Relaxed structures from a DFT study of Sr in place of Hf paired with a vacancy of O at the 180° domain wall on (010) in polar orthorhombic (Pca21) HfO2

They can include metastable forms and reference structures, such as a clean host or a free molecule. Learned potentials proposed many of the starting structures, and made any amorphous part.

The defect with the wall at one place (Hf71O143Sr), relaxed in r2SCAN+rVV10:
215
Lattice="5.0433 5.2312 0 -5.0433 5.2312 0 -0.0006 0.0002 45.3435" pbc="T T T"
O -1.329 1.559 0.023
O 1.216 3.776 0.042
O -3.841 6.307 -0.002
O 1.203 6.307 -0.002
O -1.329 6.79 0.023
O 1.216 9.008 0.042
Hf 0.029 2.514 1.219
Hf -2.515 5.31 1.211
Hf 2.529 5.31 1.211
Hf 0.029 7.745 1.219
O 1.742 1.859 2.24
O -0.771 5.921 2.229
O 4.272 5.921 2.229
O 1.742 7.09 2.241
O -0.85 3.337 2.833
O -3.365 4.444 2.833
O 1.678 4.444 2.833
O -0.85 8.568 2.833
Hf -2.584 2.735 3.881
Hf 2.46 2.735 3.881
Hf -0.064 5.044 3.871
Hf -0.064 10.275 3.871
O -1.314 1.369 4.857
O -3.833 6.396 4.857
O 1.21 6.396 4.858
O -1.314 6.601 4.857
O 1.212 3.788 5.24
O -1.308 3.976 5.239
O 3.736 3.976 5.239
O 1.211 9.019 5.24
Hf -0.049 2.404 6.207
Hf -2.573 5.349 6.211
Hf 2.47 5.349 6.211
Hf -0.049 7.635 6.207
O 1.776 1.875 7.192
O -0.743 5.869 7.191
O 4.301 5.869 7.191
O 1.776 7.106 7.192
O -0.75 3.248 7.909
O -3.269 4.487 7.91
O 1.775 4.487 7.91
O -0.75 8.479 7.91
Hf -2.581 2.726 8.885
Hf 2.463 2.726 8.886
Hf -0.061 5.001 8.881
Hf -0.061 10.232 8.881
O -3.843 6.394 9.842
O 1.2 6.394 9.843
O -1.324 6.554 9.846
O 3.719 6.554 9.843
O 1.202 3.776 10.255
O -1.318 3.939 10.254
O 3.725 3.938 10.256
O 1.202 9.009 10.254
Hf -0.062 2.374 11.199
Hf -2.584 5.331 11.203
Hf 2.46 5.332 11.206
Hf -0.059 7.606 11.203
O 1.77 1.852 12.183
O -0.747 5.844 12.186
O 4.302 5.84 12.181
O 1.78 7.089 12.179
O -0.745 3.219 12.909
O -3.264 4.47 12.913
O 1.778 4.468 12.911
O -0.741 8.452 12.913
Hf -2.583 2.708 13.883
Hf 2.457 2.703 13.876
Hf -0.066 4.975 13.879
Hf -0.056 10.213 13.877
O 1.193 6.375 14.825
O -1.335 6.533 14.843
O 3.717 6.532 14.833
O -3.836 6.372 14.853
O -1.326 3.922 15.244
O 3.722 3.912 15.24
O 1.201 3.748 15.255
O 1.201 8.993 15.263
Hf -0.065 2.342 16.21
Hf -2.587 5.309 16.216
Hf 2.467 5.3 16.186
Hf -0.076 7.591 16.183
O 1.753 7.057 17.146
O -0.744 5.84 17.176
O 4.314 5.796 17.157
O 1.737 1.811 17.253
O -0.78 3.233 17.862
O 1.789 4.443 17.896
O -0.729 8.45 17.91
O -3.263 4.486 17.951
Hf -0.019 4.96 18.843
Hf 2.408 7.881 18.829
Hf 2.489 2.683 18.923
Hf -0.065 10.193 18.909
O 3.719 6.523 19.663
O -1.306 6.483 19.837
O 1.22 6.329 19.853
O 1.173 3.688 20.233
O -1.333 3.831 20.181
O 3.707 3.886 20.223
O -3.803 6.387 20.166
O 1.199 8.93 20.25
Hf -0.225 2.357 21.13
Hf -2.475 5.13 21.16
Hf 2.448 5.261 21.262
Hf -0.049 7.55 21.267
O 4.228 5.832 21.938
O -0.698 5.708 22.143
O 1.747 7.027 22.296
O 1.77 4.254 22.867
O -3.009 4.514 22.901
O -0.944 8.228 22.861
O -0.586 2.99 22.997
Hf 0.101 5.098 23.931
Sr 0.049 0.103 23.972
Hf -2.489 2.702 24.042
Hf 2.64 2.796 24.272
O 1.372 6.352 24.928
O -1.287 4.203 25.13
O 1.191 3.859 25.252
O 3.654 4.143 25.286
O -1.119 6.719 25.292
O 1.311 8.915 25.319
O -3.638 6.666 25.421
O -1.353 1.601 25.476
Hf -2.555 5.205 26.436
Hf -0.067 2.828 26.496
Hf 2.412 5.3 26.46
Hf -0.118 8.112 26.536
O -1.78 3.503 27.529
O 3.22 3.506 27.549
O -4.352 4.684 27.462
O 0.682 4.674 27.467
O 0.82 7.198 28.041
O -1.763 6.133 28.077
O 3.263 6.094 28.134
O 0.713 2.029 28.175
Hf -0.028 0.274 29.142
Hf -0.033 5.499 29.133
Hf 2.528 7.806 29.141
Hf -2.555 7.806 29.16
O 1.223 3.946 30.122
O -1.289 4.142 30.133
O 3.751 4.14 30.143
O 1.224 9.162 30.102
O 1.224 1.322 30.526
O -1.298 1.514 30.523
O 1.217 6.563 30.486
O -1.299 6.742 30.499
Hf -0.033 2.89 31.482
Hf -2.562 5.167 31.477
Hf 2.478 5.178 31.472
Hf -0.037 8.121 31.472
O -1.87 3.403 32.46
O 3.169 3.405 32.458
O -4.385 4.638 32.459
O 0.655 4.645 32.461
O 0.648 2.024 33.183
O -1.866 6.018 33.174
O 3.175 6.014 33.18
O 0.654 7.252 33.172
Hf -2.559 7.771 34.148
Hf 2.484 7.768 34.148
Hf -0.04 0.26 34.152
Hf -0.039 5.494 34.153
O 1.221 3.929 35.113
O -1.299 4.092 35.113
O 3.745 4.092 35.114
O 1.22 9.158 35.112
O 1.219 1.31 35.522
O -1.305 1.475 35.523
O 1.218 6.543 35.521
O -1.305 6.707 35.521
Hf -0.04 2.865 36.473
Hf -2.564 5.142 36.469
Hf 2.48 5.142 36.469
Hf -0.04 8.097 36.474
O -1.873 3.383 37.458
O 3.17 3.383 37.458
O -4.391 4.616 37.459
O 0.652 4.616 37.459
O 0.636 1.999 38.175
O -1.882 5.992 38.174
O 3.16 5.991 38.175
O 0.636 7.23 38.175
Hf -0.058 0.233 39.147
Hf -0.058 5.464 39.147
Hf -2.578 7.749 39.143
Hf 2.466 7.749 39.143
O 1.205 3.89 40.129
O -1.315 4.08 40.128
O 3.729 4.08 40.128
O 1.205 9.122 40.129
O 1.201 1.264 40.509
O -1.322 1.474 40.509
O 1.201 6.495 40.509
O -1.323 6.705 40.508
Hf -0.044 2.823 41.484
Hf -2.567 5.133 41.473
Hf 2.476 5.133 41.473
Hf -0.044 8.054 41.484
O -1.775 3.432 42.541
O 3.269 3.432 42.541
O -4.29 4.522 42.539
O 0.753 4.522 42.539
O 0.657 1.944 43.135
O -1.856 6.011 43.122
O 3.187 6.011 43.122
O 0.657 7.175 43.135
Hf 2.397 2.558 44.142
Hf -0.148 5.352 44.132
Hf 4.895 5.352 44.132
Hf 2.397 7.789 44.142
O -1.314 4.089 45.333
O 3.73 4.089 45.333

The defect with the wall at one place (Hf71O143Sr), relaxed in r2SCAN+rVV10:
215
Lattice="5.0433 5.2312 0 -5.0433 5.2312 0 -0.0006 0.0002 45.3435" pbc="T T T"
O -1.328 1.549 0.011
O 1.219 3.768 0.024
O -1.304 4.08 0.011
O 3.739 4.08 0.011
O -3.848 6.299 0.006
O 1.195 6.299 0.006
O -1.328 6.781 0.012
O 1.219 9 0.024
Hf 0.018 2.522 1.211
Hf -2.509 5.317 1.209
Hf 2.535 5.317 1.209
Hf 0.018 7.754 1.211
O 1.742 1.883 2.237
O -0.777 5.946 2.234
O 4.266 5.946 2.234
O 1.742 7.114 2.237
O -0.846 3.359 2.836
O -3.366 4.471 2.835
O 1.677 4.471 2.835
O -0.845 8.591 2.835
Hf -2.585 2.76 3.874
Hf 2.458 2.76 3.874
Hf -0.064 5.07 3.872
Hf -0.064 10.301 3.872
O -1.316 1.4 4.861
O -3.837 6.427 4.861
O 1.206 6.427 4.861
O -1.316 6.631 4.861
O 1.213 3.818 5.242
O -1.308 4.009 5.242
O 3.735 4.009 5.242
O 1.213 9.049 5.242
Hf -0.053 2.44 6.209
Hf -2.575 5.385 6.209
Hf 2.469 5.385 6.209
Hf -0.053 7.672 6.208
O 1.773 1.913 7.197
O -0.749 5.911 7.198
O 4.295 5.91 7.197
O 1.772 7.144 7.197
O -0.752 3.291 7.915
O -3.273 4.53 7.914
O 1.77 4.53 7.915
O -0.752 8.522 7.915
Hf -2.585 2.773 8.885
Hf 2.459 2.773 8.886
Hf -0.063 5.048 8.884
Hf -0.064 10.279 8.885
O -3.849 6.444 9.851
O 1.194 6.444 9.852
O -1.328 6.605 9.854
O 3.715 6.605 9.851
O 1.2 3.827 10.262
O -1.321 3.992 10.261
O 3.723 3.991 10.263
O 1.201 9.059 10.262
Hf -0.067 2.43 11.206
Hf -2.587 5.386 11.207
Hf 2.456 5.387 11.209
Hf -0.064 7.662 11.209
O 1.764 1.909 12.194
O -0.755 5.905 12.198
O 4.294 5.901 12.192
O 1.775 7.147 12.19
O -0.749 3.281 12.919
O -3.271 4.533 12.922
O 1.771 4.531 12.921
O -0.745 8.515 12.923
Hf -2.588 2.773 13.888
Hf 2.452 2.77 13.882
Hf -0.07 5.04 13.888
Hf -0.06 10.279 13.885
O 1.186 6.444 14.839
O 3.711 6.6 14.846
O -3.843 6.441 14.868
O -1.34 6.604 14.857
O 1.199 3.817 15.268
O -1.33 3.993 15.256
O 3.718 3.984 15.252
O 1.198 9.062 15.274
Hf -0.071 2.416 16.221
Hf -2.592 5.383 16.224
Hf 2.461 5.374 16.195
Hf -0.082 7.668 16.195
O -0.751 5.918 17.19
O 4.301 5.875 17.174
O 1.749 7.133 17.159
O 1.729 1.886 17.275
O -0.78 3.31 17.877
O 1.777 4.521 17.913
O -0.735 8.53 17.928
O -3.271 4.564 17.961
Hf 2.398 7.968 18.84
Hf 2.479 2.778 18.938
Hf -0.028 5.044 18.851
Hf -0.069 10.282 18.923
O 3.71 6.612 19.685
O -1.319 6.572 19.843
O 1.211 6.418 19.855
O -1.341 3.924 20.184
O 3.697 3.996 20.232
O -3.81 6.476 20.192
O 1.175 3.783 20.282
O 1.193 9.028 20.271
Hf -0.239 2.447 21.142
Hf -2.465 5.226 21.181
Hf 2.428 5.368 21.29
Hf -0.063 7.628 21.261
O 4.204 5.961 21.983
O -0.659 5.793 22.131
O 1.752 7.164 22.27
O -1.013 8.325 22.823
O -2.974 4.619 22.944
O -0.613 3.188 22.978
O 1.783 4.42 22.966
Sr -0.057 10.362 23.935
Hf -2.524 2.807 24.028
Hf -0.023 5.084 23.973
Hf 2.557 2.89 24.25
O 1.26 6.465 24.934
O 1.35 1.412 25.04
O -1.207 6.625 24.958
O -1.355 1.549 25.151
O -1.262 4.085 25.301
O 1.192 3.975 25.422
O 1.325 9.02 25.433
O 3.676 3.903 25.549
Hf -2.542 5.405 26.344
Hf -0.01 2.517 26.381
Hf 2.491 5.46 26.394
Hf 0.008 7.699 26.38
O -0.806 5.992 27.402
O 4.256 6 27.431
O 1.706 1.867 27.464
O 1.692 7.079 27.472
O -0.741 3.378 28.016
O -3.228 4.532 28.02
O 1.813 4.525 28.041
O -0.673 8.556 28.07
Hf -2.449 2.739 29.05
Hf 2.606 2.734 29.036
Hf -4.954 5.159 29.029
Hf 0.079 5.171 29.032
O -1.281 1.495 30.259
O 1.262 3.709 30.255
O -1.252 4.19 30.255
O 3.792 4.196 30.263
O -3.804 6.406 30.279
O 1.24 6.411 30.269
O -1.279 6.713 30.266
O 1.272 8.943 30.264
Hf -0.076 2.726 31.458
Hf -2.599 5.165 31.461
Hf 2.439 5.165 31.458
Hf -0.082 7.962 31.46
O -1.808 3.359 32.484
O 3.231 3.358 32.485
O -4.328 4.526 32.491
O 0.713 4.527 32.487
O 0.77 1.882 33.087
O -1.75 6.005 33.087
O 3.294 6.005 33.082
O 0.77 7.113 33.083
Hf -0.015 0.17 34.123
Hf -0.015 5.401 34.123
Hf -2.537 7.715 34.123
Hf 2.507 7.716 34.12
O 1.232 3.836 35.114
O -1.289 4.046 35.113
O 3.754 4.046 35.113
O 1.233 9.067 35.115
O -1.298 1.423 35.489
O -3.818 6.459 35.492
O 1.225 6.459 35.489
O -1.297 6.654 35.492
Hf -0.034 2.795 36.46
Hf -2.555 5.084 36.459
Hf 2.488 5.085 36.459
Hf -0.033 8.026 36.46
O -1.852 3.328 37.457
O 3.191 3.329 37.456
O -4.373 4.549 37.457
O 0.67 4.55 37.457
O 0.658 1.936 38.16
O -1.863 5.941 38.16
O 3.181 5.941 38.159
O 0.659 7.167 38.159
Hf -0.047 0.177 39.133
Hf -0.047 5.408 39.133
Hf -2.568 7.698 39.132
Hf 2.475 7.698 39.133
O 1.215 3.838 40.127
O -1.306 4.034 40.126
O 3.737 4.034 40.126
O 1.215 9.069 40.127
O -1.316 1.428 40.501
O -3.837 6.444 40.501
O 1.206 6.444 40.501
O -1.315 6.659 40.501
Hf -0.037 2.779 41.472
Hf -2.559 5.09 41.47
Hf 2.484 5.09 41.47
Hf -0.037 8.01 41.472
O -1.761 3.393 42.541
O -4.281 4.476 42.541
O 0.762 4.476 42.541
O -1.761 8.625 42.541
O 0.666 1.899 43.125
O -1.854 5.971 43.122
O 3.189 5.971 43.122
O 0.666 7.13 43.125
Hf 2.39 2.534 44.132
Hf -0.137 5.326 44.129
Hf 4.906 5.326 44.129
Hf 2.39 7.765 44.132
